Relaxed surfaces of In3Al7Sb10 (C222)

Miller indices refer to the conventional cell with roughly a = 6.3 Å, b = 31.3 Å, c = 6.3 Å. A slab's termination, or an adsorbate's site, needn't be the most stable one. Unless it was free, the lattice is the bulk crystal's, which may come from another functional.

A (051) slab (35 Al, 15 In and 50 Sb atoms), relaxed in r2SCAN+rVV10:
100
Lattice="6.2602 0 0 0 44.2861 0 0 0 23.4385" pbc="T T F"
Sb 1.566 19.835 6.838
Sb 1.453 2.255 6.929
Sb 1.592 37.469 6.854
Sb 1.737 10.881 7.046
Sb 1.74 15.553 7.009
Sb 1.726 42.199 7.006
Sb 1.677 6.621 7.124
Sb 1.698 24.563 7.067
Sb 1.601 28.85 7.183
Sb 1.71 33.174 7.166
In 0.331 22.2 7.692
In 0.349 39.847 7.68
Al 0.318 0.022 7.792
Al 0.335 4.461 7.842
In 0.382 13.223 7.755
Al 0.35 17.677 7.76
Al 0.372 35.348 7.846
Al 0.376 8.785 7.903
Al 0.323 26.656 7.933
Al 0.367 31.043 7.952
In 2.923 19.918 9.342
In 2.924 2.275 9.366
Al 2.981 11.023 9.421
Al 2.983 15.434 9.38
Sb 4.55 17.604 9.396
Al 2.934 24.411 9.442
In 2.937 37.57 9.366
Al 2.945 42.059 9.389
Sb 4.505 44.227 9.414
Sb 4.591 4.54 9.544
Al 2.972 6.677 9.476
Sb 4.554 8.855 9.539
Sb 4.502 13.232 9.546
Sb 4.513 22.244 9.547
Sb 4.443 26.629 9.475
Al 2.973 28.866 9.485
Al 2.994 33.183 9.522
Sb 4.521 39.899 9.535
Sb 4.573 31.016 9.596
Sb 4.625 35.314 9.557
Sb 1.461 41.964 11.637
In 6.125 0 11.719
Al 6.109 4.467 11.748
Sb 1.402 6.664 11.682
Al 6.152 8.875 11.69
Sb 1.482 11.043 11.669
Al 6.157 13.232 11.667
Sb 1.55 15.362 11.662
In 6.148 17.643 11.714
Al 6.077 22.143 11.719
Sb 1.432 24.293 11.679
In 6.148 26.643 11.725
Al 6.152 35.411 11.749
Al 6.109 39.819 11.69
Sb 1.461 2.322 11.801
Sb 1.432 19.994 11.76
Sb 1.55 28.924 11.776
Al 6.157 31.054 11.771
Sb 1.482 33.243 11.77
Sb 1.402 37.622 11.757
Sb 4.573 13.27 13.843
Sb 4.521 4.387 13.903
Sb 4.625 8.972 13.882
Al 2.994 11.103 13.916
Sb 4.513 22.042 13.891
Sb 4.502 31.054 13.893
Sb 4.554 35.431 13.9
Sb 4.591 39.746 13.895
Sb 4.505 0.059 14.024
Al 2.945 2.227 14.049
Al 2.973 15.42 13.953
Sb 4.443 17.657 13.964
Al 2.934 19.875 13.997
Sb 4.55 26.682 14.043
Al 2.981 33.263 14.018
Al 2.972 37.609 13.963
In 2.937 6.717 14.072
In 2.923 24.368 14.097
Al 2.983 28.852 14.059
In 2.924 42.011 14.073
Al 0.367 13.243 15.487
Al 0.323 17.63 15.506
Al 0.376 35.501 15.536
Al 0.372 8.938 15.592
Al 0.335 39.825 15.597
Al 0.318 44.264 15.647
In 0.331 22.086 15.747
Al 0.35 26.609 15.678
In 0.382 31.063 15.683
In 0.349 4.439 15.758
Sb 1.71 11.112 16.272
Sb 1.601 15.436 16.256
Sb 1.677 37.665 16.315
Sb 1.726 2.087 16.433
Sb 1.698 19.723 16.371
Sb 1.74 28.734 16.43
Sb 1.737 33.405 16.393
Sb 1.453 42.031 16.51
Sb 1.592 6.817 16.585
Sb 1.566 24.451 16.6

A (150) slab (21 Al, 9 In and 30 Sb atoms), relaxed in r2SCAN+rVV10 with the first 20 atoms held:
60
Lattice="6.2644 0 0 0 22.1357 0 0 0 25.5955" pbc="T T F"
Sb 1.625 2.084 11.627
In 0 4.365 11.597
Sb 1.674 6.606 11.64
Al 0 22.101 11.624
In 0 8.852 11.657
Sb 1.674 11.098 11.674
In 0 13.339 11.717
Sb 1.625 15.621 11.687
Al 0 17.739 11.69
Sb 1.548 19.92 11.657
Sb 4.64 22.104 13.743
Al 3.132 2.174 13.832
Sb 4.59 4.408 13.838
Al 3.132 19.883 13.833
Al 3.132 6.639 13.87
Sb 4.59 8.87 13.903
Al 3.132 11.105 13.909
Al 3.132 15.531 13.908
Sb 4.716 17.707 13.87
Sb 4.64 13.31 13.998
Sb 1.774 6.464 6.988
Sb 1.879 11.058 6.955
Sb 1.918 15.564 6.984
Sb 1.874 20.081 7.035
Sb 1.719 2.183 7.052
In 0.427 8.798 7.696
In 0.445 13.318 7.731
Al 0.477 0.015 7.842
Al 0.437 4.352 7.808
In 0.465 17.798 7.774
Sb 4.572 4.39 9.339
Al 3.056 6.6 9.335
Al 3.083 2.154 9.359
Sb 4.523 8.844 9.426
Al 3.053 11.082 9.361
Al 3.067 15.547 9.405
Al 3.083 19.947 9.428
Sb 4.542 13.308 9.477
Sb 4.671 22.119 9.471
Sb 4.608 17.735 9.582
Sb 1.633 2.164 16.04
Sb 1.594 19.806 16.024
Sb 1.612 6.651 16.069
Sb 1.549 11.188 16.073
Sb 1.513 15.512 16.052
Al 6.222 17.691 16.118
In 6.178 22.067 16.133
In 6.183 4.398 16.19
Al 6.213 13.336 16.188
In 6.177 8.896 16.253
Al 3.602 15.504 17.687
Al 3.6 19.898 17.737
Al 3.586 2.196 17.813
Al 3.572 6.635 17.84
Al 3.574 11.1 17.777
Sb 4.867 13.312 18.511
Sb 4.899 17.695 18.452
Sb 4.788 22.101 18.623
Sb 4.786 4.412 18.674
Sb 4.722 8.88 18.703

A (101) slab (35 Al, 15 In and 50 Sb atoms), relaxed in r2SCAN+rVV10:
100
Lattice="8.8562 0 0 0 31.3082 0 0 0 23.377" pbc="T T F"
Sb 2.115 1.604 6.845
Sb 2.122 14.056 6.834
Sb 2.21 26.468 6.86
Sb 6.739 1.818 7.056
Sb 2.216 7.849 7.072
Sb 6.641 7.931 7.066
Sb 6.738 14.21 7.059
Sb 2.113 20.551 7.053
Sb 6.747 20.637 7.062
Sb 6.642 26.627 7.076
In 4.451 0.357 7.718
In 4.433 12.78 7.721
Al 8.832 0.378 7.78
Al 4.454 6.647 7.831
Al 0.003 12.816 7.796
In 4.455 19.23 7.775
Al 0 25.328 7.805
Al 4.424 25.339 7.784
Al 8.83 6.646 7.851
Al 8.831 19.234 7.854
In 2.214 2.981 9.337
In 2.218 15.447 9.32
In 2.218 27.916 9.314
Al 6.643 3.021 9.439
Al 2.219 9.179 9.401
Al 6.637 9.194 9.435
Sb 0.007 10.704 9.385
Al 6.644 15.491 9.404
Sb 8.781 17.092 9.39
Al 2.214 21.813 9.416
Al 6.638 27.969 9.395
Sb 8.785 29.564 9.351
Sb 4.504 4.625 9.509
Sb 8.781 4.618 9.533
Sb 4.506 17.083 9.539
Al 6.641 21.831 9.457
Sb 0.01 23.342 9.547
Sb 4.418 23.352 9.514
Sb 4.496 29.557 9.538
Sb 4.419 10.703 9.574
Sb 6.558 1.466 11.64
Sb 6.573 13.968 11.626
Sb 6.65 26.451 11.624
Sb 2.298 1.466 11.737
Al 0 6.187 11.688
Al 4.428 6.186 11.688
Sb 2.204 7.727 11.674
Sb 6.652 7.727 11.703
In 0 12.331 11.688
Al 4.428 12.353 11.688
In 0 18.728 11.688
Al 4.428 18.687 11.688
Sb 2.307 20.344 11.67
Sb 6.549 20.344 11.707
Al 0 24.93 11.688
Al 4.428 24.923 11.688
In 0 31.147 11.688
Al 4.428 31.149 11.688
Sb 2.284 13.968 11.751
Sb 2.206 26.451 11.753
Sb 0.075 4.618 13.844
Sb 4.437 10.703 13.803
Sb 4.35 17.083 13.838
Sb 8.847 23.342 13.83
Sb 4.36 29.557 13.839
Al 2.213 3.021 13.938
Sb 4.352 4.625 13.868
Al 2.219 9.194 13.942
Al 2.215 21.831 13.92
Sb 4.438 23.352 13.863
In 6.642 2.981 14.04
Al 6.638 9.179 13.976
Sb 8.849 10.704 13.992
Al 2.213 15.491 13.973
Sb 0.075 17.092 13.987
Al 6.642 21.813 13.961
Al 2.218 27.969 13.982
Sb 0.071 29.564 14.026
In 6.638 15.447 14.057
In 6.638 27.916 14.063
Al 0.026 6.646 15.526
Al 4.402 6.647 15.546
Al 0.025 19.234 15.523
Al 0.024 0.378 15.597
Al 8.853 12.816 15.581
In 4.401 19.23 15.602
Al 0 25.328 15.572
Al 4.432 25.339 15.593
In 4.405 0.357 15.659
In 4.423 12.78 15.656
Sb 2.117 1.818 16.321
Sb 6.641 7.849 16.305
Sb 2.215 7.931 16.311
Sb 2.119 14.21 16.318
Sb 2.11 20.637 16.315
Sb 6.743 20.551 16.324
Sb 2.214 26.627 16.301
Sb 6.741 1.604 16.532
Sb 6.734 14.056 16.543
Sb 6.646 26.468 16.517

A (041) slab (42 Al, 18 In and 60 Sb atoms), relaxed in r2SCAN+rVV10 with the first 52 atoms held:
120
Lattice="12.5204 0 0 -3.1301 20.0504 0 0 0 29.0124" pbc="T T F"
Al 0 9.248 11.552
Al 6.26 9.248 11.552
Sb 1.634 11.367 11.787
Sb 7.894 11.367 11.787
In 0 13.626 12.061
In 6.26 13.626 12.061
Sb 1.554 15.933 12.359
Sb 7.814 15.933 12.359
Al 0 18.093 12.497
Al 6.26 18.093 12.497
Sb 4.684 0.203 12.635
Sb 10.944 0.203 12.635
In 3.13 2.51 12.933
In 9.39 2.51 12.933
Sb 4.764 4.769 13.207
Sb 11.024 4.769 13.207
Al 3.13 6.888 13.442
Al 9.39 6.888 13.442
Sb 4.695 9.058 13.734
Sb 10.955 9.058 13.734
Al 3.13 11.211 13.993
Al 9.39 11.211 13.993
Sb -1.634 13.398 14.325
Sb 4.626 13.398 14.325
Al 3.13 15.607 14.487
Al 9.39 15.607 14.487
Sb -1.554 17.754 14.635
Sb 4.706 17.754 14.635
In 0 0 14.942
In 6.26 0 14.942
Sb 1.576 2.296 15.25
Sb 7.836 2.296 15.25
Al 0 4.444 15.398
Al 6.26 4.444 15.398
Sb 1.496 6.653 15.56
Sb 7.756 6.653 15.56
Al 0 8.839 15.892
Al 6.26 8.839 15.892
Sb 1.565 10.992 16.151
Sb 7.825 10.992 16.151
Al 0 13.163 16.443
Al 6.26 13.163 16.443
Sb 1.634 15.281 16.678
Sb 7.894 15.281 16.678
In 0 17.54 16.952
In 6.26 17.54 16.952
Sb 1.554 19.847 17.25
Sb 7.814 19.847 17.25
Al 3.13 1.957 17.388
Al 9.39 1.957 17.388
Sb 4.684 4.118 17.526
Sb 10.944 4.118 17.526
Sb 1.918 11.946 7.22
Sb 7.912 15.983 7.458
Sb 1.613 16.213 7.451
Sb 7.135 11.2 7.704
In 1.221 9.299 8.027
Sb 11.178 0.751 8.086
Sb 4.916 0.932 8.086
Al 0.426 13.918 8.146
Al 6.591 13.786 8.251
Sb 4.716 5.301 8.543
In 6.716 18.332 8.483
In 0.424 18.545 8.488
Sb 11.138 5.023 8.622
Al 3.193 7.516 9.02
Al 3.534 2.983 9.102
Al 9.817 2.77 9.158
Sb -1.464 9.381 9.277
Sb 4.982 9.778 9.292
Al 9.231 11.415 9.497
Al 9.848 7.052 9.621
Al 3.155 11.736 9.583
Sb -1.683 13.63 9.712
Sb 4.562 13.945 9.865
In 9.318 16.008 9.946
In 2.975 16.239 9.941
Al -0.062 0.486 10.427
Al 6.18 0.559 10.422
Sb -1.629 18.347 10.368
Sb 4.653 18.45 10.369
Sb 1.425 2.728 10.69
Sb 7.654 2.777 10.681
Al -0.005 4.991 10.95
Al 6.099 4.992 10.861
Sb 1.643 7.142 11.25
Sb 7.785 7.057 11.267
In 9.331 6.404 17.921
In 2.947 6.336 17.995
Sb 4.674 8.641 18.066
Sb 10.999 8.672 18.085
Al 3.093 10.801 18.382
Al 9.35 10.772 18.385
Sb -1.595 12.934 18.595
Sb 4.633 13.009 18.589
Al 9.282 15.013 18.947
Al 3.075 15.184 18.954
Sb -1.806 17.222 19.073
Sb 4.485 17.467 19.237
In 6.72 4.218 19.428
Al 9.445 19.518 19.394
Al 2.963 19.723 19.482
Sb 1.932 1.387 19.718
Sb 7.93 1.706 19.667
Al 6.704 8.564 19.75
Al 0.46 8.423 19.828
In -0.073 3.805 20.007
Al 0.468 12.837 20.235
Al 6.692 12.844 20.213
Sb 1.599 6.117 20.524
Sb 8.039 6.398 20.488
Al 0.315 17.286 20.577
Sb 1.789 10.567 20.721
Sb 8.032 10.621 20.721
Al 6.686 17.274 20.702
In 10.534 1.77 20.955
Sb 1.639 15.03 21.215
Sb 7.893 14.951 21.232
Sb 0.865 19.847 21.245
Sb 8.172 19.209 21.742

A (061) slab (42 Al, 18 In and 60 Sb atoms), relaxed in r2SCAN+rVV10:
120
Lattice="6.2602 0 0 0 48.9175 0 0 0 26.3679" pbc="T T F"
Sb 1.819 46.728 7.07
Sb 4.585 18.103 7.588
Sb 1.858 42.367 7.585
Sb 3.668 22.905 7.667
Sb 1.679 37.987 7.91
Sb 4.616 13.591 8.005
In 1.165 0.415 8.119
Sb 1.778 33.652 8.238
Al 0.599 44.648 8.154
Al 3.211 20.315 8.293
Sb 4.793 9.234 8.401
Sb 1.679 28.928 8.437
Sb 4.576 4.399 8.538
Al 3.375 15.893 8.512
Al 0.504 40.289 8.533
Al 0.407 35.863 8.872
Al 3.415 11.415 9.007
In 0.392 31.385 9.099
Al 3.002 2.279 9.23
In 3.431 6.87 9.186
Sb 1.648 24.347 9.366
Sb 4.856 0.341 9.477
Al 0.473 26.849 9.455
In 3.303 46.892 9.476
In 5.764 22.496 9.608
Al 5.934 18.044 9.913
Sb 1.175 20.22 9.926
Al 3.17 42.522 9.918
Sb 4.868 44.608 9.898
Sb 1.301 15.91 10.134
Al 3.092 38.184 10.181
Sb 4.71 40.338 10.189
Al 6.042 13.706 10.264
Sb 4.524 35.916 10.4
Sb 1.274 11.502 10.565
Al 3 33.707 10.631
Al 6.073 9.25 10.754
Sb 4.568 31.527 10.943
In 5.98 4.686 11.024
In 3.005 29.17 10.968
Sb 1.355 7.076 11.062
Sb 4.644 26.8 11.154
Sb 1.503 2.522 11.436
Al 6.257 0.339 11.738
Al 2.992 24.711 11.669
Sb 1.634 47.121 11.823
Sb 4.418 22.55 12.049
Sb 4.4 18.297 12.098
Al 2.781 20.436 12.087
Sb 1.659 42.722 12.15
Al 0.124 44.924 12.08
Al 2.941 16.08 12.275
Sb 1.641 38.415 12.425
Al 0.04 40.567 12.367
Sb 4.588 13.963 12.522
In 6.231 36.143 12.655
In 2.972 11.672 12.814
Sb 1.49 33.783 12.866
Sb 4.588 9.39 13.016
Al 6.101 31.685 13.144
Al 2.971 7.214 13.224
Sb 1.457 29.509 13.352
Sb 4.62 5.116 13.502
In 6.102 27.227 13.554
In 3.1 2.755 13.713
Sb 1.458 24.936 13.846
Sb 4.771 0.483 13.943
Al 3.17 47.249 14.001
Al 6.071 22.819 14.092
Sb 4.789 45.094 14.218
Sb 1.288 16.349 14.319
Al 5.911 18.462 14.281
Sb 1.269 20.602 14.27
Al 3.254 42.892 14.288
Sb 4.764 40.695 14.545
Al 3.127 38.56 14.63
Al 6.122 14.187 14.699
Sb 4.633 36.377 14.931
Sb 1.514 12.099 15.214
Sb 4.485 31.822 15.306
In 2.85 34.213 15.344
Sb 1.438 7.372 15.425
In 6.135 9.728 15.4
Al 2.943 29.648 15.614
Al 6.13 5.191 15.737
Sb 4.404 27.397 15.803
Sb 1.394 2.982 15.968
Al 2.912 25.193 16.104
Al 6.222 0.715 16.187
Sb 4.431 22.989 16.234
Sb 1.58 47.478 16.179
Sb 4.305 18.679 16.442
Al 0.04 45.294 16.45
Al 2.804 20.855 16.454
Sb 1.738 43.208 16.47
In 2.634 16.402 16.759
Al 3.603 12.049 16.913
Sb 1.726 38.558 16.891
In 0.173 40.925 16.892
Sb 4.778 14.552 17.002
Al 6.132 36.619 17.138
In 0.301 32.028 17.182
In 3.522 7.513 17.269
Al 0.285 27.483 17.361
Al 3.537 3.035 17.496
Sb 1.446 34.499 17.83
Al 3.634 47.527 17.835
Sb 4.809 9.97 17.931
Al 0.245 23.006 17.856
Sb 1.663 29.664 17.967
Sb 4.908 5.246 18.13
Al 0.081 18.584 18.075
In 4.295 38.483 18.249
Al 3.729 43.168 18.214
Sb 1.486 25.307 18.363
Sb 4.809 0.911 18.458
Sb 0.538 15.993 18.701
Sb 1.455 20.796 18.78
Sb 4.988 45.449 18.783
Sb 4.949 41.088 19.298
